Relaxed point defects in OsSSe (R3)

Each is one defect in a periodic cell, named by the atoms that it adds and removes. Nearby atoms may have rearranged, and its site needn't be the most stable one. Unless it was free, the lattice is the bulk crystal's, which may come from another functional.

S in place of one Os atom (Os15S17Se16, charge +3, atomic moments summing to 0.9 μB), loosely relaxed in r2SCAN:
48
Lattice="8.2163 -4.7437 3.3545 -8.2163 -4.7437 3.3545 0 -9.4873 -3.3545" pbc="T T T"
S -0.907 -12.392 -1.102
S 4.09 -11.844 -0.468
S 0.13 -4.803 -0.487
S -4.123 -11.838 -0.449
Os -4.172 -14.15 0.008
Os 4.043 -14.177 0.013
Os -2.054 -10.759 -0.005
Os 6.146 -10.742 0.016
Os -6.087 -10.623 0.004
Os 2.128 -10.63 0.007
Os -0.059 -7.05 0.006
Os 2.05 -3.64 0.002
S -2.008 -3.533 0.027
Se 0.013 -9.482 0.505
Se 5.017 -8.96 1.147
Se -2.059 -14.153 1.282
Se 6.158 -14.157 1.27
Se -7.131 -12.461 1.278
Se 1.116 -12.471 1.298
Se -3.126 -8.931 1.264
Se 2.052 -7.031 1.269
Se 0.965 -1.837 1.262
Se -3.109 -5.427 1.354
S -5.206 -13.579 2.042
S -1.066 -6.468 2.048
S -0.97 -17.144 2.068
S 3.035 -13.587 2.064
S -2.075 -11.918 2.067
S 6.144 -11.918 2.071
S -5.048 -10.032 2.061
S 3.127 -10.032 2.061
S 2.036 -4.812 2.075
S -0.019 -9.449 2.856
Os -4.094 -11.833 3.283
Os 4.121 -11.828 3.273
Os 2.041 -8.375 3.35
Os -1.975 -8.236 3.346
Os -0.005 -4.739 3.279
Os -0.065 -11.801 3.362
Se 0.002 -14.219 3.857
Se -4.098 -7.109 3.882
Se 3.994 -7.065 3.886
Se 2.057 -11.781 4.627
Se -3.017 -10.082 4.639
Se 0.96 -6.566 4.64
S -0.995 -11.08 5.3
S 2.024 -9.549 5.426
Os -0.004 -9.479 6.635

S in place of one Os atom (Os15S17Se16, charge +5, atomic moments summing to 0.9 μB), loosely relaxed in r2SCAN:
48
Lattice="8.2163 -4.7437 3.3545 -8.2163 -4.7437 3.3545 0 -9.4873 -3.3545" pbc="T T T"
S -0.893 -12.388 -1.083
S 4.086 -11.845 -0.467
S 0.214 -4.855 -0.501
S -4.104 -11.847 -0.449
Os 4.048 -14.187 0.014
Os -4.174 -14.146 0.002
Os -2.057 -10.768 -0.014
Os 6.151 -10.731 0.032
Os -6.077 -10.626 -0.002
Os 2.132 -10.631 0.005
Os -0.064 -7.032 0.006
Os 2.044 -3.643 0.007
Se 0.025 -9.483 0.507
Se 4.998 -8.961 1.135
Se 0.947 -16.053 1.293
Se 6.163 -14.155 1.27
Se -2.064 -14.146 1.285
Se -7.127 -12.466 1.269
Se 1.123 -12.475 1.302
Se -3.124 -8.929 1.268
Se 2.057 -7.025 1.267
Se 0.968 -1.829 1.267
Se -3.119 -5.438 1.358
S -5.212 -13.577 2.04
S -5.026 -10.036 2.048
S -0.973 -17.141 2.068
S 3.039 -13.586 2.071
S -2.071 -11.926 2.067
S 6.137 -11.922 2.068
S 3.124 -10.043 2.062
S -1.069 -6.468 2.06
S 2.032 -4.815 2.077
S -0.021 -9.443 2.853
Os -4.089 -11.831 3.285
Os 4.123 -11.824 3.272
Os 2.045 -8.377 3.345
Os -1.973 -8.232 3.344
Os -0.011 -4.739 3.274
Os -0.063 -11.805 3.37
S 6.146 -8.265 3.374
Se -0.001 -14.219 3.86
Se -4.093 -7.109 3.888
Se 3.927 -7.03 3.894
Se 2.059 -11.778 4.632
Se -3.015 -10.075 4.632
S -0.991 -11.061 5.287
S 2.022 -9.556 5.42
Os -0.008 -9.488 6.635

One Os vacancy (Os35S36Se36, charge -2), relaxed in r2SCAN:
107
Lattice="4.1081 -7.1155 10.0636 -8.2163 0 10.0636 -4.1081 -7.1155 -10.0636" pbc="T T T"
Se -4.111 -7.114 -6.208
S -4.113 -7.112 -3.819
Os -4.178 -9.437 -3.35
Os -2.067 -6.015 -3.351
Os -6.086 -5.891 -3.349
Se -2.066 -9.432 -2.08
Se -7.132 -7.72 -2.09
Se -3.127 -4.193 -2.091
S -0.971 -12.432 -1.286
S -5.186 -8.851 -1.291
S -10.286 -7.168 -1.29
S -2.072 -7.175 -1.289
S -5.074 -5.32 -1.287
S -1.067 -1.735 -1.287
Os -4.116 -7.135 -0.081
Os -2.08 -10.753 0.005
Os -6.097 -10.641 -0.004
Os -8.284 -7.065 0.001
Os -0.064 -7.04 -0.011
Os -6.164 -3.638 -0.002
Os -1.979 -3.52 -0.007
Se -8.218 -9.487 0.496
Se -4.103 -2.372 0.499
Se -0.005 -9.472 0.554
Se -3.136 -8.918 1.301
Se -6.174 -7.06 1.27
Se -2.993 -5.383 1.279
S -1.069 -6.446 2.02
S -2.07 -11.897 2.072
S -5.046 -10.036 2.05
S -9.286 -6.48 2.064
S -6.173 -4.799 2.065
S -0.968 -2.945 2.059
S -8.218 -9.487 2.888
S 0.04 -9.498 2.877
S -4.107 -2.371 2.888
Os -4.103 -11.864 3.298
Os -0.056 -11.818 3.338
Os -8.215 -4.743 3.283
Os -0.007 -4.725 3.267
Os -6.186 -8.37 3.363
Os -10.197 -8.27 3.358
Os -4.187 -4.696 3.368
Os -2.062 -1.267 3.354
Se -4.096 -7.146 3.853
Se -3.122 -13.671 4.624
Se -6.173 -11.796 4.619
Se -3.011 -10.057 4.614
Se -7.235 -6.566 4.623
Se 0.935 -6.6 4.623
Se -10.286 -4.691 4.621
Se -2.07 -4.702 4.617
Se -7.133 -2.978 4.622
Se 1.079 -2.985 4.628
S -9.292 -11.224 5.418
S -1.105 -11.185 5.403
S -6.175 -9.543 5.419
S 2.04 -9.544 5.417
S -9.185 -7.69 5.419
S -0.952 -7.693 5.449
S -5.182 -4.11 5.415
S -2.071 -2.432 5.416
S -5.077 -0.569 5.414
S -4.112 -7.122 6.197
Os -8.215 -9.487 6.638
Os -4.111 -2.367 6.634
Os -6.171 -13.124 6.712
Os -4.175 -9.455 6.71
Os 0.016 -9.473 6.654
Os -2.048 -6.001 6.72
Os -6.093 -5.896 6.711
Os 2.135 -5.894 6.715
Os -8.284 -2.319 6.706
Se -4.106 -11.856 7.207
Se -8.215 -4.742 7.201
Se 0.001 -4.746 7.208
Se -7.234 -11.3 7.983
Se -2.063 -9.429 7.973
Se -7.133 -7.73 7.979
Se 1.095 -7.726 7.984
Se -3.128 -4.188 7.971
Se -6.175 -2.312 7.974
S -5.177 -8.847 8.77
S -2.071 -7.166 8.772
S -5.077 -5.319 8.769
S -4.109 -11.854 9.597
S -8.217 -4.736 9.582
S 0 -4.736 9.599
Os -4.109 -7.111 9.992
Os -6.077 -10.637 10.065
Os -0.068 -7.062 10.063
Os -6.175 -3.636 10.061
Se -7.13 -12.466 11.332
Se -3.12 -8.934 11.328
Se -6.175 -7.055 11.329
Se 2.041 -7.049 11.333
Se -3.022 -5.351 11.334
Se -7.233 -1.817 11.333
S -5.064 -10.06 12.125
S -1.066 -6.472 12.126
S -6.182 -4.796 12.13
Os -6.152 -8.397 13.408
Os -1.976 -8.262 13.416
Os -4.178 -4.691 13.417
Se -4.109 -7.11 13.917
S -4.109 -7.109 16.307
Os -4.103 -7.113 20.057
